Relaxed structures: P21/m HfSe3(001) on I-4 Cu2ZnSnS4(100)

3 cells of HfSe3(001) on 1 of Cu2ZnSnS4(100), with [100] along [010]; the film is strained by +0.4% and −3.6% in the plane and +1.9% along its normal. The learned potential PET-MAD placed the film on the substrate, for up to three pairs of terminations. DFT then relaxed up to 6 Å on each side of the interface, with the rest of the substrate held and the rest of the film rigid, and the same atoms of each slab alone.

The interface (18 Cu, 18 Hf, 36 S, 54 Se, 9 Sn and 9 Zn atoms), relaxed in r2SCAN+rVV10:
144
Lattice="5.3958 0 0 0 10.7689 0 0 0 67.2" pbc="T T F"
S 1.429 9.623 7.009
S 3.938 6.584 7.073
Sn 2.661 8.156 8.322
Cu 0.255 10.191 8.715
Zn 5.148 5.97 8.773
Cu 2.686 2.675 9.54
S 1.24 1.166 9.866
S 4.138 4.163 9.919
S 1.423 6.748 10.016
S 4.058 9.38 9.997
Cu 2.729 5.372 11.293
Cu 0.019 8.05 11.277
Zn 2.709 10.719 11.291
Sn 0.029 2.676 11.382
S 4.102 6.687 12.593
S 1.262 9.462 12.631
S 1.463 4.11 12.727
S 3.975 1.28 12.756
Cu 0 0 14.02
Cu 2.698 2.692 14.02
Zn 0 5.385 14.02
Sn 2.698 8.077 14.02
S 1.393 1.3 15.29
S 3.968 4.085 15.325
S 1.305 6.684 15.447
S 4.125 9.469 15.412
Zn 2.698 0 16.717
Sn 0 2.692 16.717
Cu 2.698 5.385 16.717
Cu 0 8.077 16.717
S 4.091 6.684 17.988
S 1.27 9.469 18.023
S 4.003 1.3 18.145
S 1.428 4.085 18.11
Cu 0 0 19.415
Cu 2.698 2.692 19.415
Zn 0 5.385 19.415
Sn 2.698 8.077 19.415
S 1.393 1.3 20.686
S 3.968 4.085 20.72
S 1.305 6.684 20.843
S 4.125 9.469 20.808
Zn 2.698 0 22.113
Sn 0 2.692 22.113
Cu 2.698 5.385 22.113
Cu 0 8.077 22.113
S 4.091 6.684 23.384
S 1.27 9.469 23.418
S 4.003 1.3 23.541
S 1.428 4.085 23.506
Cu 0 0 24.811
Cu 2.698 2.692 24.811
Zn 0 5.385 24.811
Sn 2.698 8.077 24.811
S 1.431 1.274 26.08
S 3.929 4.116 26.102
S 1.291 6.687 26.24
S 4.14 9.463 26.202
Sn 5.354 2.663 27.429
Cu 2.653 5.358 27.543
Cu 5.376 8.056 27.556
Zn 2.709 10.726 27.554
S 3.967 6.755 28.8
S 1.354 9.372 28.826
S 1.248 4.139 28.903
S 4.169 1.179 28.988
Cu 2.719 2.683 29.338
Zn 0.247 5.958 30.014
Cu 5.172 10.193 30.091
Sn 2.751 8.165 30.51
S 1.476 6.557 31.708
S 3.957 9.688 31.797
Se 0.148 0.958 34.698
Se 0.159 4.564 34.69
Se 2.514 0.965 34.755
Se 2.523 4.554 34.769
Se 0.126 8.142 34.772
Se 2.491 8.141 34.751
Hf 1.311 2.758 36.383
Hf 1.315 6.353 36.398
Hf 1.314 9.939 36.394
Se 4.013 2.759 37.345
Se 4.013 9.941 37.35
Se 4.014 6.348 37.352
Se 1.314 0.97 38.387
Se 1.313 4.549 38.387
Se 1.318 8.147 38.395
Hf 4.014 0.966 39.346
Hf 4.014 4.556 39.346
Hf 4.014 8.146 39.346
Se 5.189 2.688 41.007
Se 2.835 2.825 41.01
Se 5.189 6.277 41.007
Se 2.835 6.415 41.01
Se 5.189 9.867 41.007
Se 2.835 10.004 41.01
Se 1.247 0.88 44.317
Se 4.291 1.043 44.331
Se 1.247 4.47 44.317
Se 4.291 4.633 44.331
Se 1.247 8.059 44.317
Se 4.291 8.222 44.331
Hf 0.075 2.755 45.991
Hf 0.075 6.345 45.991
Hf 0.075 9.935 45.991
Se 2.775 2.757 46.945
Se 2.775 6.347 46.945
Se 2.775 9.937 46.945
Se 0.08 0.962 47.984
Se 0.08 4.551 47.984
Se 0.08 8.141 47.984
Hf 2.779 0.966 48.942
Hf 2.779 4.556 48.942
Hf 2.779 8.146 48.942
Se 3.954 2.688 50.603
Se 1.6 2.825 50.606
Se 3.954 6.277 50.603
Se 1.6 6.415 50.606
Se 3.954 9.867 50.603
Se 1.6 10.004 50.606
Se 0.012 0.88 53.913
Se 3.056 1.043 53.927
Se 0.012 4.47 53.913
Se 3.056 4.633 53.927
Se 0.012 8.059 53.913
Se 3.056 8.222 53.927
Hf 4.236 2.755 55.587
Hf 4.236 6.345 55.587
Hf 4.236 9.935 55.587
Se 1.541 2.755 56.546
Se 1.541 6.344 56.546
Se 1.541 9.934 56.546
Se 4.239 0.962 57.578
Se 4.239 4.552 57.578
Se 4.239 8.141 57.578
Hf 1.535 0.96 58.548
Hf 1.535 4.55 58.548
Hf 1.535 8.14 58.548
Se 0.352 2.748 60.196
Se 2.717 2.759 60.191
Se 0.352 6.338 60.196
Se 2.717 6.348 60.191
Se 0.352 9.928 60.196
Se 2.717 9.938 60.191

The strained slab of P21/m HfSe3(001) alone (18 Hf and 54 Se atoms), relaxed in r2SCAN+rVV10:
72
Lattice="5.3958 0 0 0 10.7689 0 0 0 40.32" pbc="T T F"
Se 0.138 0.969 7.435
Se 2.503 0.966 7.442
Se 0.14 4.559 7.432
Se 2.505 4.555 7.445
Se 0.131 8.149 7.443
Se 2.497 8.145 7.434
Hf 1.318 2.762 9.09
Hf 1.318 6.352 9.09
Hf 1.318 9.941 9.09
Se 4.017 2.761 10.05
Se 4.016 6.351 10.05
Se 4.016 9.941 10.049
Se 1.318 0.968 11.088
Se 1.318 4.558 11.088
Se 1.319 8.147 11.088
Hf 4.017 0.968 12.044
Hf 4.017 4.558 12.044
Hf 4.017 8.147 12.044
Se 5.192 2.689 13.705
Se 2.838 2.827 13.708
Se 5.192 6.279 13.705
Se 2.838 6.416 13.708
Se 5.192 9.869 13.705
Se 2.838 10.006 13.708
Se 1.25 0.882 17.016
Se 4.294 1.045 17.029
Se 1.25 4.472 17.016
Se 4.294 4.635 17.029
Se 1.25 8.061 17.016
Se 4.294 8.224 17.029
Hf 0.078 2.757 18.689
Hf 0.078 6.347 18.689
Hf 0.078 9.936 18.689
Se 2.778 2.759 19.643
Se 2.778 6.349 19.643
Se 2.778 9.938 19.643
Se 0.082 0.964 20.683
Se 0.082 4.553 20.683
Se 0.082 8.143 20.683
Hf 2.781 0.968 21.64
Hf 2.781 4.558 21.64
Hf 2.781 8.147 21.64
Se 3.957 2.689 23.301
Se 1.602 2.827 23.304
Se 3.957 6.279 23.301
Se 1.602 6.416 23.304
Se 3.957 9.869 23.301
Se 1.602 10.006 23.304
Se 0.014 0.882 26.611
Se 3.058 1.045 26.625
Se 0.014 4.472 26.611
Se 3.058 4.635 26.625
Se 0.014 8.061 26.611
Se 3.058 8.224 26.625
Hf 4.238 2.757 28.285
Hf 4.238 6.347 28.285
Hf 4.238 9.936 28.285
Se 1.544 2.756 29.244
Se 1.544 6.346 29.244
Se 1.544 9.936 29.244
Se 4.241 0.964 30.276
Se 4.241 4.553 30.276
Se 4.241 8.143 30.276
Hf 1.537 0.962 31.246
Hf 1.537 4.552 31.246
Hf 1.537 8.142 31.246
Se 0.354 2.75 32.894
Se 2.719 2.761 32.889
Se 0.354 6.34 32.894
Se 2.719 6.35 32.889
Se 0.354 9.929 32.894
Se 2.719 9.94 32.889

The interface (18 Cu, 18 Hf, 36 S, 54 Se, 9 Sn and 9 Zn atoms), relaxed in r2SCAN+rVV10:
144
Lattice="5.3958 0 0 0 10.7689 0 0 0 67.2" pbc="T T F"
S 1.843 4.797 7.51
S 3.369 6.274 7.614
Sn 2.123 8.341 8.724
Zn 5.387 5.524 8.9
Cu 2.264 3.329 9.1
Cu 0.347 10.395 9.49
S 1.499 1.409 10.033
S 4.068 4.079 10.185
S 4.008 9.297 10.197
S 1.252 6.74 10.408
Cu 2.706 5.37 11.503
Zn 2.773 10.751 11.496
Sn 0.036 2.68 11.588
Cu 5.345 8.118 11.65
S 4.066 6.667 12.855
S 1.294 9.521 12.865
S 4.011 1.289 12.981
S 1.458 4.083 12.964
Cu 0 0 14.26
Cu 2.698 2.692 14.26
Zn 0 5.385 14.26
Sn 2.698 8.077 14.26
S 1.393 1.3 15.531
S 3.968 4.085 15.566
S 1.305 6.684 15.688
S 4.125 9.469 15.653
Zn 2.698 0 16.958
Sn 0 2.692 16.958
Cu 2.698 5.385 16.958
Cu 0 8.077 16.958
S 4.091 6.684 18.229
S 1.27 9.469 18.263
S 4.003 1.3 18.386
S 1.428 4.085 18.351
Cu 0 0 19.656
Cu 2.698 2.692 19.656
Zn 0 5.385 19.656
Sn 2.698 8.077 19.656
S 1.393 1.3 20.927
S 3.968 4.085 20.961
S 4.125 9.469 21.049
S 1.305 6.684 21.084
Zn 2.698 0 22.354
Sn 0 2.692 22.354
Cu 2.698 5.385 22.354
Cu 0 8.077 22.354
S 4.091 6.684 23.624
S 1.428 4.085 23.747
S 1.27 9.469 23.659
S 4.003 1.3 23.782
Cu 0 0 25.052
Cu 2.698 2.692 25.052
Zn 0 5.385 25.052
Sn 2.698 8.077 25.052
S 1.371 1.325 26.296
S 3.99 4.053 26.368
S 4.109 9.491 26.438
S 1.31 6.672 26.467
Zn 2.611 0.006 27.735
Cu 2.703 5.367 27.748
Cu 5.374 8.052 27.74
Sn 0.025 2.681 27.798
S 4.068 6.673 28.969
S 1.292 9.414 28.994
S 3.925 1.333 29.234
S 1.452 4.109 29.183
Cu 4.85 10.206 29.91
Cu 3.119 3.178 30.317
Zn 0.16 5.694 30.419
Sn 3.064 8.404 30.524
S 4.614 3.885 31.728
S 1.486 6.975 31.703
Se 4.253 4.879 33.775
Se 1.974 1.607 34.113
Se 4.326 1.387 34.246
Se 4.147 8.559 34.168
Se 1.971 5.208 34.331
Se 1.794 8.794 34.378
Hf 3.133 3.306 35.831
Hf 3.07 10.527 35.891
Hf 3.025 7.022 36.002
Se 0.387 3.334 36.808
Se 0.326 6.89 36.816
Se 0.355 10.504 36.845
Se 3.045 1.545 37.872
Se 3.073 5.102 37.876
Se 3.042 8.762 37.941
Hf 0.35 1.534 38.839
Hf 0.35 5.123 38.839
Hf 0.35 8.713 38.839
Se 1.526 3.255 40.5
Se 4.567 3.392 40.503
Se 1.526 6.844 40.5
Se 4.567 6.982 40.503
Se 1.526 10.434 40.5
Se 4.567 10.571 40.503
Se 2.979 1.447 43.81
Se 0.627 1.61 43.824
Se 2.979 5.037 43.81
Se 0.627 5.2 43.824
Se 2.979 8.627 43.81
Se 0.627 8.79 43.824
Hf 1.807 3.323 45.484
Hf 1.807 6.912 45.484
Hf 1.807 10.502 45.484
Se 4.507 3.325 46.438
Se 4.507 6.914 46.438
Se 4.507 10.504 46.438
Se 1.812 1.529 47.477
Se 1.812 5.119 47.477
Se 1.812 8.708 47.477
Hf 4.511 1.534 48.435
Hf 4.511 5.123 48.435
Hf 4.511 8.713 48.435
Se 0.29 3.255 50.096
Se 3.332 3.392 50.099
Se 0.29 6.844 50.096
Se 3.332 6.982 50.099
Se 0.29 10.434 50.096
Se 3.332 10.571 50.099
Se 1.744 1.447 53.406
Se 4.788 1.61 53.42
Se 1.744 5.037 53.406
Se 4.788 5.2 53.42
Se 1.744 8.627 53.406
Se 4.788 8.79 53.42
Hf 0.572 3.323 55.08
Hf 0.572 6.912 55.08
Hf 0.572 10.502 55.08
Se 3.273 3.322 56.039
Se 3.273 6.912 56.039
Se 3.273 10.501 56.039
Se 0.575 1.529 57.071
Se 0.575 5.119 57.071
Se 0.575 8.708 57.071
Hf 3.267 1.528 58.041
Hf 3.267 5.117 58.041
Hf 3.267 8.707 58.041
Se 2.084 3.316 59.689
Se 4.449 3.326 59.684
Se 2.084 6.905 59.689
Se 4.449 6.916 59.684
Se 2.084 10.495 59.689
Se 4.449 10.505 59.684
